Relaxed structures from a DFT study of W on S's site beside a vacancy of S in the same plane in free-standing monolayer 2H-WS2

They can include metastable forms and reference structures, such as a clean host or a free molecule. Learned potentials proposed many of the starting structures, and made any amorphous part.

A slab (S70W37, charge +2), relaxed in r2SCAN+rVV10:
107
Lattice="19.0199 0 0 -9.5099 16.4717 0 0 0 19" pbc="T T F"
S 0.027 1.805 7.722
S -1.595 4.698 7.726
S 3.243 1.79 7.926
S 15.758 1.76 7.862
S 1.576 4.641 7.944
S 14.222 4.605 7.944
S -3.208 7.36 7.948
S 0.03 7.331 8.003
S -1.568 10.085 8.048
S -7.908 15.536 7.991
S -4.707 15.534 8.025
S 7.933 15.554 8.044
S 6.363 1.842 8.067
S 9.515 1.839 8.097
S 12.668 1.838 8.063
S 4.731 4.608 8.09
S 7.906 4.591 8.118
S 11.069 4.585 8.084
S 3.183 7.292 8.13
S 6.321 7.325 8.149
S 9.478 7.328 8.119
S 12.641 7.337 8.054
S -4.769 10.082 8.052
S 1.61 10.05 8.115
S 7.905 10.063 8.141
S 11.069 10.071 8.095
S -6.343 12.805 8.059
S -3.148 12.809 8.061
S 0.029 12.809 8.097
S 3.188 12.794 8.134
S 6.347 12.804 8.133
S 9.49 12.806 8.091
S 4.749 15.528 8.088
S -1.553 15.556 8.079
S 1.601 15.552 8.101
S 4.757 10.05 8.158
W -1.575 2.833 9.17
W 1.543 2.721 9.358
W -3.136 5.482 9.411
W 0.041 0.126 9.518
W 14.343 2.782 9.528
W -0.111 5.418 9.451
W -6.334 16.458 9.536
W 6.349 0 9.618
W 12.705 0.018 9.645
W 15.882 0.043 9.572
W 4.728 2.741 9.595
W 11.111 2.758 9.648
W 3.099 5.43 9.645
W 12.698 5.499 9.602
W -1.592 8.203 9.552
W 14.262 8.231 9.589
W -6.343 10.985 9.634
W -3.168 10.972 9.616
W 0.003 10.966 9.649
W -7.929 13.744 9.61
W -4.747 13.723 9.612
W -1.574 13.723 9.642
W 9.526 0.006 9.657
W 7.923 2.748 9.661
W 6.312 5.483 9.692
W 9.506 5.495 9.675
W 1.563 8.191 9.655
W 4.737 8.214 9.721
W 7.913 8.235 9.707
W 11.087 8.24 9.656
W 3.169 10.968 9.705
W 6.34 10.986 9.715
W 9.507 10.992 9.677
W 1.599 13.727 9.677
W 4.772 13.736 9.688
W 7.945 13.765 9.659
S 16.115 1.976 11.05
S 3.053 1.822 11.056
W -0.257 2.287 11.137
S 14.403 4.591 11.071
S -3.138 7.226 11.071
S -0.086 7.184 11.105
S -7.931 15.636 11.115
S 6.301 1.825 11.186
S 9.526 1.838 11.218
S 12.778 1.884 11.162
S 1.177 4.326 11.189
S 4.684 4.524 11.207
S 7.918 4.564 11.239
S 11.138 4.585 11.204
S 3.104 7.242 11.235
S 9.523 7.319 11.246
S 12.708 7.314 11.179
S -4.744 10.047 11.176
S -1.598 10.008 11.166
S 1.554 10.022 11.232
S 11.11 10.074 11.221
S -6.339 12.834 11.181
S -3.172 12.801 11.186
S -0.005 12.799 11.218
S 9.532 12.854 11.216
S -4.772 15.568 11.15
S -1.587 15.559 11.202
S 1.611 15.579 11.223
S 4.811 15.621 11.195
S 7.989 15.704 11.158
S 6.326 7.299 11.275
S 4.745 10.058 11.278
S 7.936 10.076 11.266
S 3.177 12.821 11.254
S 6.371 12.854 11.252

A slab (S70W37, charge +2, net moment 2 μB), relaxed in r2SCAN+rVV10:
107
Lattice="19.0199 0 0 -9.5099 16.4717 0 0 0 19" pbc="T T F"
S 0.041 1.799 7.732
S 15.741 1.763 7.85
S -1.599 4.686 7.759
S 3.252 1.788 7.937
S 1.556 4.632 7.968
S 14.229 4.602 7.964
S 0.02 7.334 8.009
S -3.212 7.365 7.962
S -7.93 15.547 8.014
S -4.717 15.539 8.038
S 7.94 15.545 8.021
S 6.365 1.839 8.072
S 9.518 1.843 8.1
S 12.674 1.842 8.064
S 4.732 4.607 8.088
S 7.912 4.59 8.12
S 11.072 4.584 8.089
S 3.175 7.292 8.125
S 6.32 7.322 8.143
S 9.483 7.33 8.123
S 12.648 7.333 8.066
S 1.599 10.047 8.112
S 4.752 10.049 8.147
S -4.774 10.088 8.064
S -1.574 10.088 8.052
S 7.91 10.06 8.136
S 11.069 10.069 8.102
S -6.347 12.81 8.071
S -3.159 12.812 8.07
S 0.021 12.813 8.097
S 3.182 12.792 8.122
S 6.339 12.797 8.115
S 9.498 12.807 8.091
S 4.743 15.531 8.067
S -1.556 15.557 8.083
S 1.595 15.553 8.098
W -1.568 2.793 9.168
W 1.554 2.705 9.384
W -3.124 5.501 9.436
W 0.003 0.138 9.523
W 14.342 2.787 9.535
W -0.136 5.454 9.48
W 12.702 0.015 9.638
W 15.889 0.028 9.55
W 4.735 2.749 9.597
W 3.099 5.432 9.643
W 12.693 5.493 9.613
W -4.758 8.242 9.602
W -1.601 8.211 9.562
W -3.167 10.975 9.624
W 12.667 10.987 9.645
W -7.928 13.749 9.621
W -4.753 13.733 9.623
W -1.582 13.723 9.646
W 7.933 13.756 9.643
W -6.341 16.466 9.552
W -3.158 16.469 9.626
W 9.525 0.012 9.658
W 7.922 2.746 9.663
W 11.119 2.756 9.651
W 6.316 5.481 9.688
W 9.508 5.499 9.678
W 1.561 8.19 9.656
W 4.733 8.217 9.711
W 7.908 8.232 9.704
W 11.094 8.238 9.664
W -0.001 10.974 9.65
W 3.161 10.965 9.695
W 6.34 10.982 9.702
W 9.504 10.997 9.677
W 1.601 13.726 9.67
W 4.767 13.739 9.669
S 16.127 1.95 11.034
S 3.073 1.826 11.068
S 14.407 4.593 11.086
S -3.14 7.238 11.097
S -0.095 7.208 11.128
S -7.96 15.657 11.123
S 7.975 15.683 11.14
S 6.304 1.826 11.19
S 9.53 1.84 11.22
S 12.782 1.875 11.162
W -0.25 2.436 11.164
S 1.233 4.388 11.18
S 4.688 4.532 11.209
S 7.919 4.566 11.239
S 11.136 4.581 11.212
S 3.108 7.247 11.234
S 9.519 7.322 11.247
S 12.709 7.312 11.189
S -1.597 10.019 11.173
S 1.553 10.025 11.229
S -4.748 10.056 11.186
S 11.101 10.075 11.227
S -6.345 12.839 11.193
S -3.177 12.805 11.194
S -0.003 12.805 11.217
S 3.18 12.82 11.242
S 6.36 12.851 11.237
S 9.519 12.859 11.213
S -4.777 15.575 11.163
S -1.584 15.559 11.206
S 1.612 15.576 11.218
S 4.815 15.619 11.178
S 6.32 7.3 11.268
S 4.742 10.06 11.266
S 7.931 10.076 11.259

A slab (S70W37), relaxed in r2SCAN+rVV10:
107
Lattice="19.0199 0 0 -9.5099 16.4717 0 0 0 19" pbc="T T F"
S 0.064 1.775 7.727
S 15.726 1.76 7.833
S -1.608 4.681 7.752
S 3.263 1.776 7.943
S 1.526 4.626 7.996
S 14.233 4.603 7.97
S 0.013 7.342 8.007
S -3.216 7.381 7.959
S -1.581 10.106 8.048
S -7.922 15.544 8.027
S -4.713 15.534 8.047
S 7.938 15.528 8.004
S 6.373 1.836 8.083
S 9.521 1.841 8.109
S 12.673 1.848 8.066
S 4.729 4.598 8.095
S 7.911 4.588 8.132
S 11.075 4.585 8.098
S 3.164 7.287 8.133
S 9.483 7.323 8.135
S 12.643 7.333 8.076
S 1.596 10.046 8.115
S 4.747 10.04 8.15
S -4.778 10.09 8.07
S 7.908 10.054 8.143
S 11.073 10.068 8.113
S -6.349 12.813 8.082
S -3.159 12.82 8.078
S 0.018 12.815 8.099
S 3.173 12.788 8.12
S 6.339 12.788 8.112
S 9.505 12.796 8.093
S 4.735 15.523 8.056
S -1.558 15.56 8.092
S 1.593 15.557 8.1
S 6.318 7.317 8.153
W -1.549 2.768 9.144
W 1.558 2.684 9.395
W -3.102 5.53 9.427
W 15.888 0.013 9.531
W -0.013 0.12 9.518
W 14.347 2.787 9.529
W -0.205 5.496 9.498
W 12.708 0.017 9.633
W 4.74 2.739 9.605
W 3.093 5.428 9.642
W 12.701 5.495 9.615
W -1.602 8.234 9.557
W 14.26 8.239 9.606
W -3.175 10.984 9.628
W -7.935 13.749 9.63
W -4.753 13.729 9.634
W 7.937 13.749 9.636
W -6.326 16.468 9.564
W -3.161 16.469 9.636
W 9.526 0.007 9.665
W 7.93 2.746 9.674
W 11.119 2.758 9.658
W 6.308 5.477 9.696
W 9.509 5.491 9.689
W 1.548 8.191 9.658
W 4.726 8.209 9.715
W 7.91 8.23 9.712
W 11.088 8.238 9.674
W -6.347 10.991 9.655
W -0.004 10.974 9.65
W 3.16 10.965 9.695
W 6.332 10.978 9.702
W 9.502 10.988 9.683
W -1.577 13.728 9.652
W 1.595 13.729 9.67
W 4.764 13.731 9.662
S 16.147 1.932 11.007
S 3.08 1.824 11.076
W -0.265 2.481 11.134
S 14.432 4.598 11.083
S -3.128 7.25 11.104
S -0.12 7.23 11.149
S -7.966 15.663 11.123
S 7.966 15.671 11.128
S 6.31 1.825 11.2
S 9.536 1.837 11.229
S 12.793 1.877 11.158
S 1.213 4.41 11.166
S 4.68 4.525 11.215
S 7.915 4.565 11.248
S 11.145 4.581 11.221
S 3.096 7.241 11.235
S 12.711 7.309 11.196
S -1.602 10.031 11.173
S 1.549 10.026 11.229
S -4.747 10.053 11.193
S 11.103 10.075 11.235
S -6.35 12.841 11.203
S -3.174 12.808 11.201
S -0.001 12.805 11.22
S 3.178 12.82 11.238
S 6.359 12.849 11.229
S 9.513 12.854 11.216
S -4.773 15.57 11.176
S -1.583 15.56 11.214
S 1.62 15.578 11.218
S 4.819 15.613 11.166
S 6.315 7.298 11.273
S 9.518 7.318 11.256
S 4.737 10.055 11.268
S 7.924 10.075 11.264

A slab (S70W37, net moment 2 μB), relaxed in r2SCAN+rVV10:
107
Lattice="19.0199 0 0 -9.5099 16.4717 0 0 0 19" pbc="T T F"
S -1.595 4.67 7.735
S 0.023 1.798 7.759
S 3.238 1.787 7.942
S 15.767 1.769 7.879
S 1.581 4.648 7.935
S -3.203 7.368 7.948
S 14.235 4.583 7.969
S 0.021 7.341 7.987
S -1.575 10.099 8.042
S -7.925 15.545 8.011
S -4.72 15.539 8.042
S 7.933 15.539 8.021
S 6.363 1.838 8.081
S 9.521 1.838 8.113
S 12.682 1.838 8.08
S 4.739 4.597 8.089
S 7.915 4.583 8.127
S 11.08 4.577 8.098
S 3.18 7.3 8.115
S 6.326 7.317 8.143
S 9.488 7.318 8.125
S 12.65 7.325 8.065
S 4.754 10.048 8.143
S -4.77 10.085 8.057
S 1.602 10.056 8.103
S 7.91 10.055 8.133
S 11.077 10.064 8.099
S -6.346 12.811 8.07
S -3.156 12.819 8.071
S 0.021 12.818 8.098
S 3.179 12.798 8.123
S 6.338 12.796 8.113
S 9.501 12.797 8.085
S 4.747 15.534 8.079
S -1.559 15.561 8.092
S 1.598 15.558 8.108
W -1.547 2.819 9.214
W 1.531 2.744 9.367
W -0.117 5.438 9.443
W -3.113 5.496 9.416
W -0.001 0.105 9.526
W -1.597 8.219 9.544
W 6.342 0 9.633
W 15.895 0.022 9.565
W 4.728 2.742 9.601
W 14.352 2.774 9.552
W 3.104 5.442 9.633
W 12.708 5.49 9.613
W -4.752 8.232 9.591
W 1.562 8.197 9.639
W -6.342 10.987 9.64
W -3.169 10.979 9.618
W 0 10.971 9.643
W -7.934 13.746 9.618
W -4.753 13.728 9.625
W -1.578 13.726 9.649
W 7.938 13.747 9.638
W -6.343 16.464 9.556
W 9.525 0.005 9.669
W 12.709 0.014 9.65
W 7.925 2.744 9.673
W 11.121 2.754 9.663
W 6.314 5.48 9.69
W 9.513 5.488 9.683
W 4.735 8.215 9.705
W 7.916 8.229 9.702
W 11.094 8.234 9.661
W 3.165 10.968 9.69
W 6.338 10.98 9.697
W 9.508 10.985 9.671
W 1.596 13.729 9.674
W 4.768 13.732 9.671
S 3.038 1.834 11.059
S 16.138 1.94 11.051
S 1.237 4.393 11.131
S 14.427 4.592 11.087
S -3.126 7.235 11.081
S -0.092 7.198 11.097
S -7.963 15.648 11.125
S 7.985 15.66 11.141
S 6.297 1.827 11.196
S 9.53 1.836 11.23
S 12.786 1.872 11.176
W -0.232 2.381 11.228
S 4.682 4.531 11.207
S 7.917 4.565 11.244
S 11.148 4.582 11.217
S 3.104 7.254 11.223
S 9.525 7.318 11.246
S 12.718 7.31 11.184
S -4.742 10.046 11.179
S -1.596 10.017 11.162
S 1.554 10.023 11.219
S 11.109 10.071 11.221
S -6.348 12.835 11.19
S -3.175 12.802 11.193
S -0.004 12.799 11.217
S 3.178 12.817 11.241
S 6.365 12.845 11.233
S 9.52 12.847 11.207
S -4.782 15.571 11.167
S -1.59 15.558 11.212
S 1.614 15.573 11.227
S 4.82 15.608 11.187
S 6.322 7.301 11.265
S 4.743 10.057 11.261
S 7.932 10.073 11.254

A slab (S70W37, charge +1, net moment 1 μB), relaxed in r2SCAN+rVV10:
107
Lattice="19.0199 0 0 -9.5099 16.4717 0 0 0 19" pbc="T T F"
S 0.037 1.796 7.732
S -1.6 4.684 7.749
S 3.25 1.783 7.934
S 15.748 1.765 7.851
S 1.558 4.638 7.959
S 14.227 4.598 7.959
S 0.019 7.331 8.006
S -3.21 7.367 7.956
S -7.921 15.544 8.013
S -4.713 15.533 8.036
S 7.935 15.542 8.022
S 6.368 1.838 8.072
S 9.518 1.838 8.1
S 12.672 1.841 8.064
S 4.732 4.602 8.088
S 7.91 4.588 8.12
S 11.073 4.584 8.089
S 3.174 7.292 8.126
S 6.321 7.321 8.145
S 9.483 7.325 8.123
S 12.644 7.333 8.064
S 1.601 10.047 8.112
S 4.753 10.046 8.149
S -4.774 10.085 8.062
S -1.576 10.09 8.051
S 7.908 10.06 8.138
S 11.072 10.07 8.103
S -6.348 12.81 8.072
S -3.156 12.812 8.071
S 0.022 12.809 8.097
S 3.18 12.791 8.124
S 6.343 12.798 8.118
S 9.499 12.802 8.091
S 4.743 15.528 8.069
S -1.557 15.556 8.084
S 1.596 15.553 8.099
W -1.563 2.8 9.175
W 1.55 2.712 9.374
W -3.126 5.5 9.423
W 0.003 0.128 9.519
W 14.342 2.781 9.533
W -0.137 5.442 9.471
W 12.706 0.016 9.637
W 15.886 0.028 9.551
W 4.735 2.74 9.596
W 3.098 5.431 9.64
W 12.7 5.495 9.609
W -1.598 8.211 9.558
W 14.262 8.233 9.598
W -6.346 10.988 9.645
W -3.172 10.975 9.624
W -0.001 10.967 9.649
W -7.934 13.749 9.621
W -4.751 13.726 9.624
W -1.577 13.723 9.646
W 7.94 13.757 9.645
W -6.332 16.463 9.551
W -3.163 16.47 9.626
W 9.525 0.005 9.659
W 7.926 2.746 9.664
W 11.115 2.757 9.651
W 6.312 5.481 9.688
W 9.508 5.492 9.678
W 1.558 8.191 9.654
W 4.733 8.212 9.712
W 7.912 8.232 9.704
W 11.089 8.239 9.663
W 3.165 10.965 9.696
W 6.337 10.982 9.704
W 9.504 10.99 9.678
W 1.596 13.727 9.671
W 4.768 13.734 9.671
S 16.128 1.951 11.035
S 3.066 1.825 11.063
S 14.412 4.591 11.081
S -3.137 7.234 11.09
S -0.096 7.2 11.121
S -7.954 15.655 11.12
S 7.974 15.684 11.142
S 6.305 1.825 11.19
S 9.53 1.836 11.22
S 12.782 1.877 11.161
W -0.239 2.393 11.159
S 1.224 4.377 11.175
S 4.685 4.526 11.206
S 7.917 4.564 11.239
S 11.14 4.582 11.21
S 3.104 7.244 11.232
S 9.52 7.318 11.247
S 12.709 7.311 11.187
S -4.747 10.049 11.185
S -1.599 10.016 11.17
S 1.553 10.023 11.228
S 11.105 10.074 11.226
S -6.346 12.838 11.193
S -3.174 12.803 11.194
S -0.003 12.8 11.218
S 3.178 12.819 11.242
S 6.364 12.851 11.237
S 9.521 12.854 11.214
S -4.774 15.569 11.163
S -1.586 15.559 11.206
S 1.614 15.577 11.218
S 4.815 15.616 11.178
S 6.322 7.299 11.268
S 4.742 10.056 11.268
S 7.93 10.075 11.261

A slab (S70W37, charge +1, net moment 3 μB), relaxed in r2SCAN+rVV10:
107
Lattice="19.0199 0 0 -9.5099 16.4717 0 0 0 19" pbc="T T F"
S -1.589 4.672 7.74
S 0.033 1.802 7.763
S 15.75 1.766 7.846
S 3.228 1.808 7.945
S -3.204 7.358 7.941
S 1.577 4.612 7.966
S 14.232 4.591 7.953
S 0.023 7.33 7.982
S 12.649 7.327 8.047
S -4.772 10.082 8.039
S -1.577 10.09 8.028
S -6.348 12.81 8.049
S -3.16 12.817 8.05
S -7.935 15.541 7.985
S -4.728 15.544 8.028
S 7.942 15.538 7.991
S 6.36 1.842 8.066
S 9.516 1.839 8.09
S 12.674 1.84 8.056
S 4.736 4.601 8.084
S 7.912 4.586 8.109
S 11.076 4.58 8.076
S 3.177 7.29 8.106
S 6.324 7.317 8.127
S 9.486 7.32 8.104
S 1.601 10.049 8.088
S 4.752 10.045 8.124
S 7.909 10.055 8.112
S 11.075 10.064 8.078
S 0.019 12.814 8.076
S 3.178 12.795 8.101
S 6.337 12.796 8.09
S 9.5 12.797 8.065
S 4.748 15.534 8.057
S -1.563 15.561 8.069
S 1.596 15.557 8.083
W -1.58 2.804 9.184
W 1.532 2.707 9.413
W -3.122 5.49 9.418
W 3.157 0.009 9.543
W 15.898 0.036 9.538
W 0.006 0.091 9.492
W 14.341 2.779 9.532
W -0.113 5.449 9.456
W -1.598 8.213 9.536
W 6.342 0.001 9.615
W 9.523 0.005 9.645
W 12.706 0.014 9.626
W 4.731 2.744 9.598
W 11.116 2.756 9.641
W 3.111 5.443 9.638
W 12.701 5.492 9.597
W 1.562 8.192 9.631
W 11.091 8.236 9.642
W 14.265 8.231 9.578
W -3.172 10.977 9.6
W -0.002 10.97 9.626
W 12.675 10.986 9.621
W -7.935 13.747 9.6
W -4.757 13.727 9.605
W -1.581 13.726 9.627
W 4.769 13.732 9.649
W 7.936 13.749 9.617
W 7.925 2.747 9.655
W 6.317 5.482 9.678
W 9.511 5.491 9.665
W 4.736 8.215 9.691
W 7.915 8.232 9.684
W 3.165 10.968 9.671
W 6.338 10.981 9.677
W 9.506 10.985 9.651
W 1.595 13.728 9.651
S 16.122 1.946 11.039
S 3.068 1.827 11.078
S 14.408 4.591 11.076
S -3.135 7.236 11.074
S -0.092 7.209 11.101
S -1.599 10.019 11.147
S -7.967 15.648 11.103
S -4.788 15.572 11.147
S 7.986 15.665 11.111
S 6.306 1.824 11.184
S 9.529 1.835 11.209
S 12.777 1.871 11.154
S 1.251 4.412 11.161
S 4.694 4.535 11.204
S 7.922 4.566 11.229
S 11.141 4.582 11.199
S 3.11 7.261 11.218
S 9.523 7.32 11.229
S 12.712 7.312 11.169
S -4.746 10.049 11.162
S 1.554 10.026 11.203
S 4.744 10.06 11.243
S 7.931 10.076 11.236
S 11.106 10.073 11.203
S -6.348 12.834 11.171
S -3.178 12.803 11.173
S -0.005 12.801 11.196
S 3.178 12.819 11.22
S 6.363 12.846 11.212
S 9.517 12.846 11.188
S -1.59 15.557 11.192
S 1.613 15.573 11.204
S 4.823 15.612 11.161
W -0.334 2.55 11.26
S 6.325 7.305 11.251

A slab (S70W37, charge +2), relaxed in HSE06:
107
Lattice="18.9535 0 0 -9.4768 16.4142 0 0 0 19" pbc="T T F"
S 0.026 1.795 7.729
S -1.59 4.684 7.737
S 3.23 1.785 7.928
S 15.699 1.752 7.866
S 1.573 4.63 7.944
S 14.171 4.589 7.946
S -3.198 7.333 7.951
S 0.03 7.303 8.008
S -1.563 10.048 8.049
S -7.883 15.481 7.991
S -4.691 15.479 8.024
S 7.903 15.499 8.046
S 6.339 1.836 8.066
S 9.48 1.832 8.096
S 12.623 1.83 8.064
S 4.713 4.593 8.093
S 7.877 4.575 8.118
S 11.028 4.568 8.083
S 3.17 7.266 8.134
S 6.297 7.299 8.15
S 9.443 7.303 8.119
S 12.596 7.311 8.055
S -4.753 10.047 8.052
S 1.604 10.014 8.117
S 7.876 10.029 8.143
S 11.028 10.036 8.096
S 3.176 12.749 8.136
S -6.323 12.76 8.059
S -3.138 12.763 8.061
S 0.028 12.763 8.097
S 6.325 12.76 8.136
S 9.455 12.761 8.093
S -1.548 15.501 8.078
S 1.594 15.496 8.102
S 4.731 15.474 8.089
S 4.74 10.015 8.16
W -1.571 2.82 9.174
W 1.536 2.715 9.356
W -3.132 5.463 9.412
W 0.041 0.122 9.515
W 14.289 2.772 9.527
W -0.104 5.396 9.452
W -6.312 16.4 9.531
W 6.326 0 9.613
W 12.659 0.017 9.642
W 15.825 0.042 9.57
W 4.711 2.731 9.592
W 11.071 2.749 9.643
W 3.087 5.41 9.646
W 12.651 5.48 9.598
W -1.587 8.173 9.551
W 14.211 8.202 9.586
W -6.322 10.946 9.63
W -3.158 10.933 9.612
W 0.003 10.927 9.646
W -7.902 13.696 9.607
W -4.731 13.675 9.606
W -1.57 13.674 9.637
W 9.491 0.005 9.652
W 7.894 2.738 9.656
W 6.289 5.464 9.689
W 9.471 5.475 9.67
W 1.558 8.162 9.654
W 4.72 8.185 9.719
W 7.884 8.206 9.704
W 11.047 8.211 9.652
W 3.157 10.929 9.703
W 6.317 10.948 9.712
W 9.472 10.954 9.674
W 1.592 13.679 9.673
W 4.754 13.689 9.685
W 7.917 13.718 9.659
S 3.04 1.814 11.048
S 16.049 1.965 11.044
W -0.254 2.279 11.141
S 14.346 4.575 11.067
S -3.131 7.202 11.066
S -0.086 7.16 11.1
S -4.757 15.513 11.14
S -7.9 15.58 11.107
S 6.278 1.817 11.177
S 9.492 1.831 11.208
S 12.729 1.877 11.154
S 1.185 4.312 11.183
S 4.671 4.506 11.201
S 7.89 4.548 11.23
S 11.097 4.569 11.195
S 3.095 7.22 11.231
S 9.489 7.293 11.237
S 12.662 7.289 11.172
S -4.73 10.012 11.167
S -1.595 9.974 11.158
S 1.547 9.988 11.226
S 11.071 10.039 11.212
S -6.317 12.788 11.172
S -3.163 12.756 11.176
S -0.007 12.755 11.21
S 3.164 12.776 11.246
S 6.348 12.809 11.245
S 9.499 12.808 11.209
S -1.584 15.504 11.192
S 1.602 15.524 11.214
S 4.791 15.565 11.188
S 7.96 15.65 11.153
S 6.304 7.273 11.268
S 4.729 10.023 11.271
S 7.908 10.04 11.258

A slab (S70W37, charge +1, net moment 1 μB), relaxed in HSE06:
107
Lattice="18.9535 0 0 -9.4768 16.4142 0 0 0 19" pbc="T T F"
S 0.037 1.785 7.742
S -1.594 4.671 7.758
S 3.236 1.777 7.938
S 15.693 1.757 7.853
S 1.554 4.625 7.961
S 14.177 4.581 7.961
S -3.2 7.34 7.957
S 0.02 7.304 8.008
S -1.571 10.054 8.05
S -7.898 15.491 8.017
S -4.699 15.478 8.036
S 7.909 15.486 8.023
S 6.344 1.83 8.071
S 9.485 1.831 8.098
S 12.63 1.834 8.063
S 4.715 4.587 8.09
S 7.882 4.572 8.119
S 11.035 4.567 8.087
S 3.162 7.265 8.128
S 6.299 7.295 8.144
S 9.45 7.3 8.122
S 12.6 7.307 8.064
S -4.758 10.05 8.061
S 1.595 10.012 8.111
S 4.736 10.01 8.148
S 7.88 10.024 8.137
S 11.033 10.034 8.102
S 3.168 12.746 8.122
S -6.328 12.766 8.072
S -3.146 12.767 8.069
S 0.021 12.764 8.095
S 6.321 12.753 8.118
S 9.465 12.757 8.091
S -1.553 15.501 8.082
S 1.591 15.498 8.096
S 4.727 15.473 8.067
W -1.558 2.789 9.177
W 1.545 2.707 9.377
W -3.12 5.481 9.422
W 15.831 0.026 9.547
W 0.001 0.124 9.52
W 14.291 2.771 9.531
W -0.13 5.424 9.472
W -6.311 16.406 9.549
W 12.662 0.015 9.631
W 4.72 2.731 9.593
W 11.077 2.747 9.645
W 3.089 5.412 9.64
W 12.654 5.476 9.604
W -1.593 8.183 9.554
W 14.211 8.204 9.594
W -3.162 10.937 9.618
W -0.001 10.929 9.643
W 12.629 10.95 9.64
W -7.908 13.7 9.619
W -4.736 13.678 9.619
W -1.572 13.675 9.64
W 7.912 13.707 9.641
W -3.152 16.412 9.62
W 9.492 0.004 9.652
W 7.899 2.736 9.657
W 6.291 5.461 9.683
W 9.475 5.473 9.672
W 1.553 8.163 9.65
W 4.717 8.184 9.707
W 7.885 8.203 9.699
W 11.05 8.209 9.658
W 3.153 10.927 9.69
W 6.314 10.944 9.698
W 9.471 10.951 9.673
W 1.59 13.678 9.664
W 4.75 13.685 9.665
S 16.07 1.939 11.027
S 3.058 1.819 11.056
S 14.356 4.575 11.076
S -3.128 7.211 11.083
S -0.095 7.18 11.115
S -7.926 15.599 11.114
S 7.943 15.625 11.135
S 6.285 1.818 11.18
S 9.497 1.829 11.209
S 12.735 1.869 11.151
W -0.237 2.4 11.167
S 1.238 4.373 11.167
S 4.674 4.509 11.199
S 7.89 4.548 11.228
S 11.1 4.565 11.2
S 3.096 7.223 11.225
S 9.487 7.291 11.237
S 12.663 7.285 11.178
S -4.731 10.014 11.176
S -1.595 9.981 11.16
S 1.548 9.99 11.218
S 11.066 10.038 11.217
S -6.324 12.792 11.184
S -3.163 12.758 11.183
S -0.004 12.756 11.206
S 3.166 12.775 11.231
S 6.34 12.805 11.227
S 9.487 12.807 11.207
S -4.757 15.514 11.154
S -1.581 15.504 11.195
S 1.608 15.521 11.207
S 4.797 15.559 11.168
S 6.301 7.273 11.258
S 4.726 10.022 11.257
S 7.901 10.039 11.251

A slab (S70W37, net moment 2 μB), relaxed in HSE06:
107
Lattice="18.9535 0 0 -9.4768 16.4142 0 0 0 19" pbc="T T F"
S -1.59 4.654 7.742
S 0.021 1.79 7.769
S 3.224 1.783 7.949
S 15.714 1.763 7.885
S 1.577 4.636 7.936
S -3.193 7.342 7.949
S 14.183 4.565 7.973
S 0.022 7.313 7.988
S -1.57 10.064 8.041
S -7.899 15.491 8.015
S -4.705 15.486 8.045
S 7.903 15.483 8.023
S 6.339 1.833 8.084
S 9.487 1.832 8.115
S 12.639 1.832 8.084
S 4.721 4.583 8.095
S 7.886 4.567 8.129
S 11.041 4.56 8.1
S 3.169 7.273 8.119
S 6.303 7.291 8.144
S 9.454 7.292 8.126
S 12.605 7.299 8.066
S 1.596 10.021 8.103
S 4.736 10.013 8.143
S 7.882 10.019 8.134
S 11.037 10.029 8.099
S -4.755 10.05 8.057
S -6.326 12.767 8.071
S -3.147 12.775 8.071
S 0.02 12.774 8.098
S 3.166 12.754 8.123
S 6.315 12.751 8.113
S 9.467 12.752 8.086
S -1.555 15.508 8.093
S 1.592 15.505 8.11
S 4.73 15.481 8.08
W -1.54 2.809 9.219
W 1.523 2.741 9.37
W -0.111 5.417 9.44
W -3.106 5.478 9.414
W -0.005 0.099 9.524
W -1.592 8.191 9.539
W 6.319 0 9.631
W 12.664 0.014 9.648
W 15.839 0.02 9.564
W 4.711 2.733 9.602
W 14.302 2.765 9.554
W 3.093 5.424 9.637
W 12.662 5.471 9.611
W -4.736 8.203 9.587
W 1.556 8.17 9.635
W -6.321 10.948 9.636
W -3.16 10.941 9.613
W -0.001 10.933 9.638
W -7.909 13.698 9.615
W -4.738 13.681 9.621
W -1.574 13.679 9.645
W 7.91 13.697 9.635
W -6.324 16.407 9.555
W 9.491 0.005 9.666
W 7.897 2.735 9.67
W 11.081 2.745 9.661
W 6.292 5.462 9.688
W 9.479 5.469 9.681
W 4.719 8.187 9.702
W 7.888 8.201 9.698
W 11.055 8.205 9.657
W 3.153 10.93 9.685
W 6.315 10.942 9.693
W 9.473 10.946 9.668
W 1.589 13.681 9.67
W 4.75 13.684 9.667
S 16.085 1.929 11.048
S 3.025 1.828 11.055
S 1.247 4.386 11.124
S 14.374 4.579 11.083
S -3.117 7.211 11.073
S -0.092 7.175 11.088
S -7.936 15.591 11.119
S 7.954 15.601 11.135
S 6.275 1.82 11.19
S 9.496 1.83 11.223
S 12.74 1.866 11.17
W -0.228 2.369 11.242
S 4.669 4.516 11.203
S 7.89 4.55 11.237
S 11.108 4.567 11.211
S 3.094 7.235 11.218
S 9.491 7.293 11.239
S 12.673 7.286 11.177
S -4.727 10.012 11.17
S -1.592 9.982 11.152
S 1.547 9.99 11.21
S 7.903 10.038 11.246
S 11.07 10.036 11.212
S -6.327 12.79 11.181
S -3.166 12.757 11.184
S -0.005 12.754 11.208
S 3.166 12.772 11.232
S 6.341 12.799 11.224
S 9.486 12.8 11.2
S -4.767 15.516 11.159
S -1.586 15.504 11.204
S 1.607 15.518 11.219
S 4.802 15.551 11.18
S 6.3 7.277 11.258
S 4.726 10.023 11.252
